Relaxed structures: Cmcm NiB(010) on Pbam Ca2SnO4(111)

8 cells of NiB(010) on 1 of Ca2SnO4(111), with [102] along [10-1]; the film is strained by +0.4% and −3.5% in the plane and +1.7% along its normal. The learned potential PET-MAD placed the film on the substrate, for up to three pairs of terminations. DFT then relaxed up to 6 Å on each side of the interface, with the rest of the substrate held and the rest of the film rigid, and the same atoms of each slab alone.

The interface (48 B, 28 Ca, 48 Ni, 56 O and 14 Sn atoms), relaxed in r2SCAN+rVV10:
194
Lattice="6.612 0 0 1.6152 10.0887 0 0 0 43.2" pbc="T T F"
O 7.226 8.721 6.908
O 1.829 0.023 7.213
Ca 6.734 3.778 7.159
O 5.851 5.804 7.339
Ca 5.01 8.507 7.349
O 4.54 3.338 7.532
Sn 6.548 0.04 7.889
O 3.272 7.055 7.934
Ca 2.81 1.874 8.043
Sn 4.016 5.229 7.99
O 2.01 4.478 8.3
Ca 7.611 6.909 8.277
O 0.409 1.945 8.509
O 4.548 0.5 8.741
O 5.707 7.803 9.561
O 1.758 9.224 9.745
Ca 5.21 2.7 9.803
O 4.228 4.992 10.018
Ca 3.453 7.733 10.192
O 2.924 2.48 10.309
Sn 2.243 4.379 10.488
Sn 6.372 9.464 10.493
O 1.606 6.288 10.582
Ca 1.114 1.114 10.789
O 6.937 3.707 11.082
Ca 5.968 6.064 11.139
O 5.459 1.052 11.417
O 4.441 9.703 11.384
O 4.087 6.959 12.301
O 6.712 8.406 12.323
Ca 3.612 1.968 12.514
O 2.598 4.274 12.591
Ca 1.814 6.901 12.896
O 1.34 1.696 13.047
Sn 0.656 3.6 13.201
Sn 4.77 8.644 13.201
O 6.585 5.504 13.355
Ca 6.111 0.299 13.505
O 5.326 2.925 13.811
Ca 4.312 5.231 13.887
O 3.838 0.241 14.1
O 2.828 8.882 14.079
O 2.471 6.159 15.027
O 5.097 7.607 15.049
Ca 1.997 1.168 15.241
O 0.983 3.474 15.316
Ca 6.811 6.101 15.622
O 6.336 0.896 15.773
Sn 5.653 2.8 15.927
Sn 3.155 7.844 15.927
O 4.97 4.704 16.081
Ca 6.111 9.588 16.231
O 3.711 2.125 16.537
Ca 2.697 4.431 16.613
O 7.824 8.082 16.805
O 3.838 9.53 16.826
O 7.468 5.359 17.753
O 3.482 6.807 17.775
Ca 0.382 0.368 17.966
O 5.98 2.674 18.042
Ca 5.196 5.301 18.348
O 4.721 0.096 18.499
Sn 4.038 2 18.653
Sn 1.54 7.044 18.653
O 3.355 3.904 18.806
Ca 4.495 8.788 18.957
O 2.096 1.326 19.263
Ca 1.082 3.631 19.339
O 6.209 7.282 19.53
O 2.223 8.73 19.552
O 5.851 4.569 20.453
O 1.865 6.005 20.489
Ca 6.962 9.628 20.705
O 4.366 1.877 20.761
Ca 3.563 4.48 21.067
O 4.72 9.387 21.257
Sn 2.433 1.203 21.363
Sn 6.549 6.248 21.36
O 1.76 3.11 21.54
Ca 2.868 7.999 21.665
O 0.476 0.523 21.886
Ca 6.114 2.856 21.995
O 4.564 6.477 22.167
O 7.198 7.906 22.318
O 4.255 3.702 23.221
O 6.809 5.149 23.169
O 2.709 1.092 23.488
Ca 5.319 8.839 23.582
Ca 1.887 3.674 23.912
Sn 4.838 5.487 23.948
O 3.047 8.609 23.897
Sn 0.739 0.37 23.962
O 6.746 2.262 24.125
Ca 1.34 7.132 24.444
Ca 4.551 1.893 24.575
O 7.107 9.922 24.701
O 2.979 5.56 24.769
O 5.67 6.994 24.939
Ni 5.414 0.245 26.818
Ni 2.919 5.474 26.801
Ni 1.545 1.623 26.924
Ni 5.699 6.699 26.857
Ni 6.834 4.133 26.961
Ni 4.313 9.244 26.999
Ni 4.199 2.902 27.053
Ni 1.733 7.949 27.125
B 3.477 1.011 27.391
B 6.154 2.231 27.414
B 2.219 3.532 27.373
B 4.909 4.785 27.397
B 0.992 6.033 27.416
B 2.395 9.868 27.416
B 3.66 7.321 27.457
B 6.337 8.564 27.479
B 4.842 1.574 28.423
B 0.887 2.884 28.423
B 3.53 4.223 28.41
B 6.242 5.418 28.425
B 4.998 7.933 28.428
B 2.126 0.407 28.476
B 2.348 6.621 28.468
B 7.67 9.25 28.477
Ni 4.297 6.051 29.044
Ni 0.17 1.014 29.077
Ni 2.847 2.28 29.073
Ni 5.536 3.522 29.079
Ni 1.602 4.779 29.056
Ni 6.941 7.291 29.071
Ni 3.044 8.594 29.108
Ni 5.712 9.842 29.074
Ni 2.137 0.39 30.582
Ni 4.813 1.635 30.575
Ni 0.887 2.9 30.575
Ni 3.569 4.171 30.567
Ni 6.248 5.417 30.574
Ni 2.321 6.672 30.573
Ni 5.001 7.939 30.574
Ni 7.673 9.205 30.578
B 0.166 1.01 31.162
B 2.851 2.277 31.152
B 5.531 3.529 31.151
B 1.603 4.789 31.155
B 4.285 6.052 31.156
B 6.964 7.309 31.155
B 3.033 8.576 31.16
B 5.713 9.836 31.159
B 5.441 0.377 32.171
B 1.51 1.638 32.171
B 4.192 2.899 32.171
B 6.873 4.16 32.171
B 2.943 5.421 32.171
B 5.624 6.682 32.171
B 1.693 7.943 32.171
B 4.375 9.204 32.171
Ni 3.47 1.008 32.749
Ni 6.152 2.27 32.749
Ni 2.221 3.531 32.749
Ni 4.902 4.792 32.749
Ni 0.972 6.053 32.749
Ni 3.653 7.314 32.749
Ni 6.335 8.575 32.749
Ni 2.404 9.836 32.749
Ni 5.435 0.378 34.253
Ni 1.505 1.639 34.253
Ni 4.186 2.9 34.253
Ni 6.867 4.162 34.253
Ni 2.937 5.423 34.253
Ni 5.618 6.684 34.253
Ni 1.688 7.945 34.253
Ni 4.369 9.206 34.253
B 3.473 1.009 34.871
B 6.154 2.27 34.871
B 2.224 3.531 34.871
B 4.905 4.792 34.871
B 0.975 6.053 34.871
B 3.656 7.314 34.871
B 6.337 8.575 34.871
B 2.407 9.836 34.871
B 2.132 0.377 35.909
B 4.813 1.638 35.909
B 0.883 2.9 35.909
B 3.564 4.161 35.909
B 6.245 5.422 35.909
B 2.315 6.683 35.909
B 4.996 7.944 35.909
B 7.678 9.205 35.909
Ni 0.167 1.009 36.348
Ni 2.848 2.27 36.348
Ni 5.529 3.531 36.348
Ni 1.599 4.792 36.348
Ni 4.28 6.053 36.348
Ni 6.961 7.314 36.348
Ni 3.031 8.575 36.348
Ni 5.712 9.836 36.348

The strained slab of Cmcm NiB(010) alone (48 B and 48 Ni atoms), relaxed in r2SCAN+rVV10:
96
Lattice="6.612 0 0 1.6152 10.0887 0 0 0 22.4" pbc="T T F"
Ni 5.446 0.388 6.515
Ni 1.515 1.649 6.515
Ni 4.196 2.911 6.515
Ni 6.878 4.172 6.515
Ni 2.947 5.433 6.515
Ni 5.629 6.694 6.515
Ni 1.698 7.955 6.515
Ni 4.379 9.216 6.515
B 3.481 1.019 6.935
B 6.162 2.28 6.935
B 2.231 3.541 6.935
B 4.913 4.802 6.935
B 0.982 6.063 6.935
B 3.663 7.324 6.935
B 6.345 8.585 6.935
B 2.414 9.846 6.935
B 2.14 0.388 7.982
B 4.821 1.649 7.982
B 0.89 2.911 7.982
B 3.572 4.172 7.982
B 6.253 5.433 7.982
B 2.323 6.694 7.982
B 5.004 7.955 7.982
B 7.685 9.216 7.982
Ni 0.175 1.019 8.611
Ni 2.856 2.28 8.611
Ni 5.537 3.541 8.611
Ni 1.607 4.802 8.611
Ni 4.288 6.063 8.611
Ni 6.97 7.324 8.611
Ni 3.039 8.585 8.611
Ni 5.72 9.847 8.611
Ni 2.14 0.388 10.108
Ni 4.822 1.649 10.108
Ni 0.891 2.91 10.108
Ni 3.573 4.171 10.108
Ni 6.254 5.433 10.108
Ni 2.323 6.694 10.108
Ni 5.005 7.955 10.108
Ni 7.686 9.216 10.108
B 0.174 1.019 10.688
B 2.856 2.28 10.688
B 5.537 3.541 10.688
B 1.606 4.803 10.688
B 4.288 6.064 10.688
B 6.969 7.325 10.688
B 3.039 8.586 10.688
B 5.72 9.847 10.688
B 5.446 0.387 11.703
B 1.516 1.648 11.703
B 4.197 2.91 11.703
B 6.878 4.171 11.703
B 2.948 5.432 11.703
B 5.629 6.693 11.703
B 1.698 7.954 11.703
B 4.38 9.215 11.703
Ni 3.476 1.019 12.281
Ni 6.157 2.28 12.281
Ni 2.226 3.541 12.281
Ni 4.908 4.802 12.281
Ni 0.977 6.063 12.281
Ni 3.658 7.324 12.281
Ni 6.34 8.586 12.281
Ni 2.409 9.847 12.281
Ni 5.441 0.389 13.785
Ni 1.51 1.65 13.785
Ni 4.191 2.911 13.785
Ni 6.873 4.172 13.785
Ni 2.942 5.433 13.785
Ni 5.623 6.694 13.785
Ni 1.693 7.955 13.785
Ni 4.374 9.216 13.785
B 3.478 1.019 14.403
B 6.16 2.28 14.403
B 2.229 3.541 14.403
B 4.91 4.803 14.403
B 0.98 6.064 14.403
B 3.661 7.325 14.403
B 6.343 8.586 14.403
B 2.412 9.847 14.403
B 2.137 0.388 15.441
B 4.819 1.649 15.441
B 0.888 2.91 15.441
B 3.569 4.171 15.441
B 6.251 5.432 15.441
B 2.32 6.693 15.441
B 5.002 7.955 15.441
B 7.683 9.216 15.441
Ni 0.172 1.02 15.88
Ni 2.853 2.281 15.88
Ni 5.534 3.542 15.88
Ni 1.604 4.803 15.88
Ni 4.285 6.064 15.88
Ni 6.967 7.325 15.88
Ni 3.036 8.586 15.88
Ni 5.717 9.847 15.88
